Relaxed surfaces of LiZrIn6 (P4/mmm)

Miller indices refer to the conventional cell with roughly a = 6.4 Å, c = 4.5 Å. A slab's termination, or an adsorbate's site, needn't be the most stable one. Unless it was free, the lattice is the bulk crystal's, which may come from another functional.

A (201) slab (24 In, 4 Li and 4 Zr atoms), relaxed in r2SCAN:
32
Lattice="6.3543 0 0 0 10.9097 0 0 0 22.7804" pbc="T T F"
In 1.643 0.837 7.333
In 4.711 0.837 7.333
In 1.64 6.34 7.285
In 4.714 6.34 7.285
In 0 9.01 7.325
In 3.177 3.555 7.389
Li 0 3.686 7.371
Zr 3.177 9.054 7.703
In 0 1.78 9.999
In 1.597 4.455 9.961
In 4.758 4.455 9.961
In 3.177 7.191 10.068
In 1.553 9.951 10.091
In 4.801 9.951 10.091
Li 0 7.206 10.186
Zr 3.177 1.718 10.263
Zr 3.177 5.394 12.518
Li 0 10.816 12.595
In 1.553 8.071 12.69
In 4.801 8.071 12.69
In 3.177 10.831 12.712
In 1.597 2.658 12.819
In 4.758 2.658 12.819
In 0 5.332 12.781
Zr 3.177 8.968 15.078
Li 0 3.426 15.409
In 3.177 3.557 15.391
In 1.643 6.275 15.447
In 4.711 6.275 15.447
In 1.64 0.772 15.495
In 4.714 0.772 15.495
In 0 9.012 15.456

A (100) slab (24 In, 4 Li and 4 Zr atoms), relaxed in r2SCAN:
32
Lattice="6.3543 0 0 0 8.8682 0 0 0 27.7086" pbc="T T F"
In 3.177 0 7.504
Li 0 0 7.666
In 1.656 2.223 8.969
In 4.699 2.223 8.969
In 1.656 6.645 8.969
In 4.699 6.645 8.969
In 0 4.434 10.374
In 0 0 10.692
Zr 3.177 4.434 10.654
Zr 3.177 0 10.97
In 1.535 2.252 12.227
In 4.819 2.252 12.227
In 1.535 6.616 12.227
In 4.819 6.616 12.227
Li 0 4.434 13.799
In 3.177 4.434 13.766
Li 0 0 13.91
In 3.177 0 13.942
In 1.535 2.182 15.481
In 4.819 2.182 15.481
In 1.535 6.686 15.481
In 4.819 6.686 15.481
Zr 3.177 4.434 16.738
In 0 4.434 17.016
Zr 3.177 0 17.055
In 0 0 17.334
In 1.656 2.211 18.739
In 4.699 2.211 18.739
In 1.656 6.657 18.739
In 4.699 6.657 18.739
Li 0 4.434 20.043
In 3.177 4.434 20.204

A (101) slab (36 In, 6 Li and 6 Zr atoms), relaxed in r2SCAN:
48
Lattice="6.3543 0 0 0 15.4969 0 0 0 25.9089" pbc="T T F"
In 3.177 15.413 7.515
Li 0 0.259 7.717
In 1.662 2.662 8.263
In 4.693 2.662 8.263
In 1.611 10.399 8.347
In 4.743 10.399 8.347
In 0 12.905 9.123
In 0 5.159 9.204
Zr 3.177 12.939 9.359
Zr 3.177 5.039 9.593
In 1.639 7.718 9.885
In 4.715 7.718 9.885
In 1.588 0.025 10.197
In 4.766 0.025 10.197
Li 0 10.094 11.135
In 3.177 10.226 11.104
In 3.177 2.514 11.196
Li 0 2.595 11.218
In 1.551 12.842 11.974
In 4.803 12.842 11.974
In 1.553 5.144 12.124
In 4.801 5.144 12.124
In 0 7.68 12.954
Zr 3.177 7.68 12.954
In 0 15.429 12.954
Zr 3.177 15.429 12.954
In 1.553 10.217 13.785
In 4.801 10.217 13.785
In 1.551 2.519 13.935
In 4.803 2.519 13.935
Li 0 12.766 14.691
In 3.177 12.846 14.713
In 3.177 5.135 14.805
Li 0 5.267 14.773
In 1.588 15.336 15.712
In 4.766 15.336 15.712
In 1.639 7.643 16.024
In 4.715 7.643 16.024
Zr 3.177 10.322 16.316
Zr 3.177 2.421 16.55
In 0 10.202 16.705
In 0 2.456 16.786
In 1.611 4.962 17.562
In 4.743 4.962 17.562
In 1.662 12.699 17.646
In 4.693 12.699 17.646
Li 0 15.102 18.192
In 3.177 15.444 18.394

A (110) slab (18 In, 3 Li and 3 Zr atoms), relaxed in r2SCAN with the first 8 atoms held:
24
Lattice="4.4341 0 0 0 8.9863 0 0 0 26.2612" pbc="T T F"
Zr 0 0 11.993
In 2.217 2.275 11.993
Li 0 4.493 11.993
In 2.217 6.711 11.993
In 0 2.247 14.24
In 2.217 4.493 14.211
In 0 6.74 14.24
In 2.217 0 14.268
In 2.217 2.412 7.428
In 2.217 6.574 7.428
Li 0 0 7.545
Zr 0 4.493 7.73
In 2.217 0 9.607
In 0 2.217 9.719
In 0 6.769 9.719
In 2.217 4.493 9.877
Li 0 0 16.396
Zr 0 4.493 16.418
In 2.217 2.248 16.516
In 2.217 6.738 16.516
In 2.217 0 18.777
In 0 2.231 18.821
In 2.217 4.493 18.839
In 0 6.755 18.821
